Relaxed structures from a DFT study of MoO(C2H4)Cl2 adsorbed on Mo(110)

They can include metastable forms and reference structures, such as a clean host or a free molecule. Learned potentials proposed many of the starting structures, and made any amorphous part.

A slab (C2Cl2H4Mo65O), relaxed in rev-vdW-DF2 with the first 32 atoms held:
74
Lattice="10.9074 0 0 -3.6358 10.2836 0 0 0 22.5" pbc="T T F"
Mo 0 0 6
Mo 2.727 0 6
Mo 5.454 0 6
Mo 8.181 0 6
Mo -0.909 2.571 6
Mo 1.818 2.571 6
Mo 4.545 2.571 6
Mo 7.272 2.571 6
Mo -1.818 5.142 6
Mo 0.909 5.142 6
Mo 3.636 5.142 6
Mo 6.363 5.142 6
Mo -2.727 7.713 6
Mo 0 7.713 6
Mo 2.727 7.713 6
Mo 5.454 7.713 6
Mo 0.909 1.285 8.226
Mo 3.636 1.285 8.226
Mo 6.363 1.285 8.226
Mo 9.089 1.285 8.226
Mo 0 3.856 8.226
Mo 2.727 3.856 8.226
Mo 5.454 3.856 8.226
Mo 8.181 3.856 8.226
Mo -0.909 6.427 8.226
Mo 1.818 6.427 8.226
Mo 4.545 6.427 8.226
Mo 7.272 6.427 8.226
Mo -1.818 8.998 8.226
Mo 0.909 8.998 8.226
Mo 3.636 8.998 8.226
Mo 6.363 8.998 8.226
Mo 2.713 0.004 10.45
Mo -0.01 7.728 10.44
Mo 2.768 7.735 10.442
Mo 5.472 0 10.451
Mo 8.201 0.015 10.456
Mo 1.801 2.561 10.456
Mo 4.524 2.585 10.471
Mo 7.273 2.574 10.462
Mo 9.995 2.554 10.46
Mo -1.807 5.139 10.478
Mo 0.907 5.111 10.474
Mo 3.624 5.169 10.485
Mo 6.338 5.163 10.475
Mo -2.717 7.708 10.467
Mo 5.464 7.72 10.451
Mo 7.255 10.276 10.457
Mo 1.795 6.52 12.517
Mo 3.71 1.222 12.6
Mo 0.884 1.333 12.62
Mo 6.379 1.293 12.591
Mo 9.115 1.292 12.615
Mo 5.473 3.811 12.582
Mo 8.185 3.847 12.582
Mo 7.254 6.42 12.603
Mo -1.793 8.956 12.588
Mo 3.679 8.961 12.6
Mo 6.34 8.981 12.599
Mo 0.825 9.055 12.622
Mo -0.036 3.91 12.691
Mo -0.961 6.443 12.68
Mo 2.696 3.761 12.775
Mo 4.623 6.348 12.917
C 2.445 2.027 14.321
H 3.255 1.291 14.643
H 1.48 1.5 14.627
Mo 2.444 5.461 14.603
Cl 2.104 8.273 14.605
O 4.21 6.149 14.786
Cl -0.163 5.224 14.91
C 2.6 3.299 15.149
H 3.553 3.283 15.704
H 1.756 3.378 15.86

A slab (C2Cl2H4Mo65O), relaxed in rev-vdW-DF2 with the first 32 atoms held:
74
Lattice="10.9074 0 0 -3.6358 10.2836 0 0 0 22.5" pbc="T T F"
Mo 0 0 6
Mo 2.727 0 6
Mo 5.454 0 6
Mo 8.181 0 6
Mo -0.909 2.571 6
Mo 1.818 2.571 6
Mo 4.545 2.571 6
Mo 7.272 2.571 6
Mo -1.818 5.142 6
Mo 0.909 5.142 6
Mo 3.636 5.142 6
Mo 6.363 5.142 6
Mo -2.727 7.713 6
Mo 0 7.713 6
Mo 2.727 7.713 6
Mo 5.454 7.713 6
Mo 0.909 1.285 8.226
Mo 3.636 1.285 8.226
Mo 6.363 1.285 8.226
Mo 9.089 1.285 8.226
Mo 0 3.856 8.226
Mo 2.727 3.856 8.226
Mo 5.454 3.856 8.226
Mo 8.181 3.856 8.226
Mo -0.909 6.427 8.226
Mo 1.818 6.427 8.226
Mo 4.545 6.427 8.226
Mo 7.272 6.427 8.226
Mo -1.818 8.998 8.226
Mo 0.909 8.998 8.226
Mo 3.636 8.998 8.226
Mo 6.363 8.998 8.226
Mo 2.745 0.034 10.432
Mo 3.631 5.122 10.437
Mo 1.834 10.277 10.444
Mo 0.007 0.019 10.451
Mo 1.812 2.583 10.468
Mo 4.554 2.572 10.476
Mo 7.275 2.556 10.465
Mo 9.997 2.564 10.473
Mo 0.905 5.145 10.459
Mo 6.354 5.114 10.454
Mo 9.084 5.133 10.463
Mo -0.003 7.727 10.483
Mo 2.737 7.715 10.477
Mo 5.465 7.697 10.472
Mo 8.168 7.718 10.473
Mo 4.563 10.267 10.479
Mo 3.675 1.29 12.546
Mo 6.366 1.276 12.62
Mo 9.091 1.261 12.603
Mo 0.008 3.888 12.607
Mo 2.736 3.865 12.61
Mo 5.464 3.856 12.577
Mo 1.887 6.356 12.572
Mo 4.595 6.421 12.636
Mo 3.521 9.035 12.633
Mo -1.833 9.089 12.56
Mo 0.853 1.29 12.683
Mo 8.246 3.88 12.675
Mo -0.817 6.427 12.679
Mo 7.285 6.384 12.658
Mo 0.916 8.959 12.696
Mo 6.32 8.947 12.753
O -0.608 8.026 13.989
C 4.838 8.086 14.336
H 4.65 6.993 14.628
Mo -2.639 7.877 14.579
H 3.929 8.667 14.698
Cl 1.44 0.11 14.925
C 6.09 8.612 14.943
Cl 7.989 5.388 14.952
H 5.982 9.534 15.528
H 6.569 7.814 15.623

A slab (C2Cl2H4Mo65O), relaxed in rev-vdW-DF2 with the first 32 atoms held:
74
Lattice="10.9074 0 0 -3.6358 10.2836 0 0 0 22.5" pbc="T T F"
Mo 0 0 6
Mo 2.727 0 6
Mo 5.454 0 6
Mo 8.181 0 6
Mo -0.909 2.571 6
Mo 1.818 2.571 6
Mo 4.545 2.571 6
Mo 7.272 2.571 6
Mo -1.818 5.142 6
Mo 0.909 5.142 6
Mo 3.636 5.142 6
Mo 6.363 5.142 6
Mo -2.727 7.713 6
Mo 0 7.713 6
Mo 2.727 7.713 6
Mo 5.454 7.713 6
Mo 0.909 1.285 8.226
Mo 3.636 1.285 8.226
Mo 6.363 1.285 8.226
Mo 9.089 1.285 8.226
Mo 0 3.856 8.226
Mo 2.727 3.856 8.226
Mo 5.454 3.856 8.226
Mo 8.181 3.856 8.226
Mo -0.909 6.427 8.226
Mo 1.818 6.427 8.226
Mo 4.545 6.427 8.226
Mo 7.272 6.427 8.226
Mo -1.818 8.998 8.226
Mo 0.909 8.998 8.226
Mo 3.636 8.998 8.226
Mo 6.363 8.998 8.226
Mo 2.749 0.021 10.442
Mo 7.276 2.546 10.439
Mo 9.979 2.568 10.447
Mo 0.915 5.145 10.447
Mo 5.458 0.009 10.464
Mo 1.831 2.577 10.454
Mo 4.567 2.578 10.457
Mo 6.359 5.122 10.464
Mo 9.051 5.125 10.459
Mo 3.627 5.151 10.464
Mo -2.718 7.696 10.494
Mo -0.016 7.735 10.48
Mo 2.719 7.716 10.457
Mo 5.462 7.707 10.474
Mo -3.609 10.263 10.487
Mo 4.558 10.27 10.463
Mo 3.683 1.255 12.623
Mo 6.374 1.279 12.617
Mo 9.064 1.315 12.613
Mo 0.861 1.362 12.597
Mo 0.08 3.782 12.574
Mo 5.455 3.829 12.554
Mo 2.719 3.88 12.592
Mo -0.88 6.325 12.626
Mo 4.512 6.444 12.589
Mo 0.956 8.953 12.623
Mo 3.624 9.002 12.586
Mo 8.216 3.827 12.681
Mo 1.831 6.366 12.662
Mo 7.246 6.427 12.698
Mo 6.319 9.016 12.661
Mo -1.778 9.14 12.835
O 8.58 5.418 13.973
C 2.141 0.605 14.325
Mo -2.068 7.535 14.547
H 3.099 1.156 14.621
H 1.323 1.359 14.601
Cl 0.512 7.235 14.748
Cl 6.407 7.593 14.903
C -1.66 9.659 15.214
H -0.753 9.513 15.822
H -2.541 9.808 15.863

A slab (C2Cl2H4Mo65O), relaxed in rev-vdW-DF2 with the first 32 atoms held:
74
Lattice="10.9074 0 0 -3.6358 10.2836 0 0 0 22.5" pbc="T T F"
Mo 0 0 6
Mo 2.727 0 6
Mo 5.454 0 6
Mo 8.181 0 6
Mo -0.909 2.571 6
Mo 1.818 2.571 6
Mo 4.545 2.571 6
Mo 7.272 2.571 6
Mo -1.818 5.142 6
Mo 0.909 5.142 6
Mo 3.636 5.142 6
Mo 6.363 5.142 6
Mo -2.727 7.713 6
Mo 0 7.713 6
Mo 2.727 7.713 6
Mo 5.454 7.713 6
Mo 0.909 1.285 8.226
Mo 3.636 1.285 8.226
Mo 6.363 1.285 8.226
Mo 9.089 1.285 8.226
Mo 0 3.856 8.226
Mo 2.727 3.856 8.226
Mo 5.454 3.856 8.226
Mo 8.181 3.856 8.226
Mo -0.909 6.427 8.226
Mo 1.818 6.427 8.226
Mo 4.545 6.427 8.226
Mo 7.272 6.427 8.226
Mo -1.818 8.998 8.226
Mo 0.909 8.998 8.226
Mo 3.636 8.998 8.226
Mo 6.363 8.998 8.226
Mo 7.245 10.245 10.418
Mo 5.446 0.014 10.464
Mo 8.165 0.007 10.464
Mo 1.812 2.582 10.463
Mo 4.549 2.582 10.47
Mo 7.265 2.572 10.461
Mo 9.977 2.578 10.458
Mo -1.801 5.124 10.477
Mo 0.916 5.14 10.489
Mo 6.379 5.134 10.479
Mo 3.656 5.152 10.45
Mo -2.706 7.698 10.452
Mo -0.005 7.726 10.456
Mo 2.724 7.72 10.455
Mo 5.454 7.701 10.47
Mo -0.911 10.28 10.478
Mo 0.835 1.237 12.503
Mo 6.327 1.288 12.613
Mo 9.053 1.327 12.647
Mo 5.491 3.817 12.639
Mo 1.837 6.438 12.586
Mo 4.549 6.437 12.572
Mo -0.959 6.49 12.637
Mo 7.238 6.478 12.602
Mo 0.992 8.943 12.589
Mo 3.636 9.007 12.601
Mo 6.368 8.966 12.554
Mo 3.64 1.212 12.686
Mo 2.772 3.916 12.662
Mo 8.244 3.897 12.652
Mo -1.765 8.982 12.698
Mo 0.072 3.887 12.802
O 2.19 0.433 13.962
C -1.121 4.825 14.422
Mo 1.499 2.44 14.526
H -1.184 5.942 14.65
H 8.821 4.404 14.815
Cl 10.258 1.075 14.881
Cl 3.543 3.705 15.069
C 0.105 4.235 15.109
H 0.762 5.028 15.489
H -0.209 3.557 15.927

A slab (C2Cl2H4Mo65O), relaxed in rev-vdW-DF2 with the first 32 atoms held:
74
Lattice="10.9074 0 0 -3.6358 10.2836 0 0 0 22.5" pbc="T T F"
Mo 0 0 6
Mo 2.727 0 6
Mo 5.454 0 6
Mo 8.181 0 6
Mo -0.909 2.571 6
Mo 1.818 2.571 6
Mo 4.545 2.571 6
Mo 7.272 2.571 6
Mo -1.818 5.142 6
Mo 0.909 5.142 6
Mo 3.636 5.142 6
Mo 6.363 5.142 6
Mo -2.727 7.713 6
Mo 0 7.713 6
Mo 2.727 7.713 6
Mo 5.454 7.713 6
Mo 0.909 1.285 8.226
Mo 3.636 1.285 8.226
Mo 6.363 1.285 8.226
Mo 9.089 1.285 8.226
Mo 0 3.856 8.226
Mo 2.727 3.856 8.226
Mo 5.454 3.856 8.226
Mo 8.181 3.856 8.226
Mo -0.909 6.427 8.226
Mo 1.818 6.427 8.226
Mo 4.545 6.427 8.226
Mo 7.272 6.427 8.226
Mo -1.818 8.998 8.226
Mo 0.909 8.998 8.226
Mo 3.636 8.998 8.226
Mo 6.363 8.998 8.226
Mo 5.48 0.007 10.438
Mo -0.908 2.568 10.448
Mo 6.345 5.12 10.437
Mo 2.743 0.012 10.46
Mo 4.544 2.548 10.456
Mo 1.801 2.579 10.468
Mo 7.274 2.57 10.476
Mo 0.903 5.136 10.453
Mo 3.635 5.127 10.453
Mo 9.069 5.155 10.481
Mo -2.706 7.707 10.495
Mo 2.725 7.728 10.45
Mo 5.483 7.691 10.487
Mo 0.002 7.758 10.457
Mo -3.63 10.276 10.473
Mo 4.562 10.272 10.465
Mo 0.879 1.31 12.59
Mo 3.663 1.295 12.552
Mo 6.367 1.265 12.618
Mo 9.078 1.286 12.593
Mo 5.48 3.82 12.626
Mo 8.217 3.795 12.569
Mo 2.698 3.858 12.59
Mo -0.806 6.426 12.645
Mo 1.917 6.377 12.571
Mo 4.47 6.443 12.601
Mo 3.599 9.011 12.614
Mo 0.04 3.868 12.677
Mo -1.83 9.028 12.69
Mo 0.948 8.98 12.68
Mo 6.337 9.017 12.656
Mo 7.176 6.317 12.853
O -0.427 8.133 13.97
C 5.619 5.48 14.331
H 5.392 4.397 14.624
H 4.657 6.031 14.617
Mo -2.326 7.196 14.559
Cl -0.859 5.127 14.894
Cl -3.212 9.466 14.899
C 6.756 6.003 15.203
H 7.217 5.176 15.765
H 6.35 6.765 15.892
